Relaxed structures from a DFT study of gaseous AlH(vinyl); name: hydrido(vinyl)aluminium

They can include metastable forms and fragments. An ion may have rearranged or come apart. Learned potentials proposed many of the starting structures.

The neutral form of AlH(vinyl) (1 Al, 2 C and 4 H atoms, doublet), relaxed in ωB97X-D3(BJ):
7
pbc="F F F"
Al -0.821 0.392 -1.646
H 0.397 1.355 -2.049
C 0.476 -0.148 0.807
C -0.625 -0.441 0.109
H 0.677 -0.561 1.796
H 1.236 0.529 0.419
H -1.34 -1.125 0.564

The cation of AlH(vinyl) (1 Al, 2 C and 4 H atoms, charge +1, singlet), relaxed in ωB97X-D3(BJ):
7
pbc="F F F"
Al 0.085 0.807 -1.433
H 0.658 1.745 -2.527
C 0.209 -0.422 1.057
C -0.533 -0.31 -0.055
H -0.106 -1.056 1.882
H 1.152 0.099 1.208
H -1.465 -0.863 -0.133

The anion of AlH(vinyl) (1 Al, 2 C and 4 H atoms, charge -1, singlet), relaxed in ωB97X-D3(BJ):
7
pbc="F F F"
Al 0.687 -0.702 1.665
H -0.514 -0.218 2.764
C 0.324 0.242 -1.13
C -0.325 -0.114 -0.015
H 1.411 0.157 -1.194
H -0.167 0.632 -2.028
H -1.416 0.004 -0.062
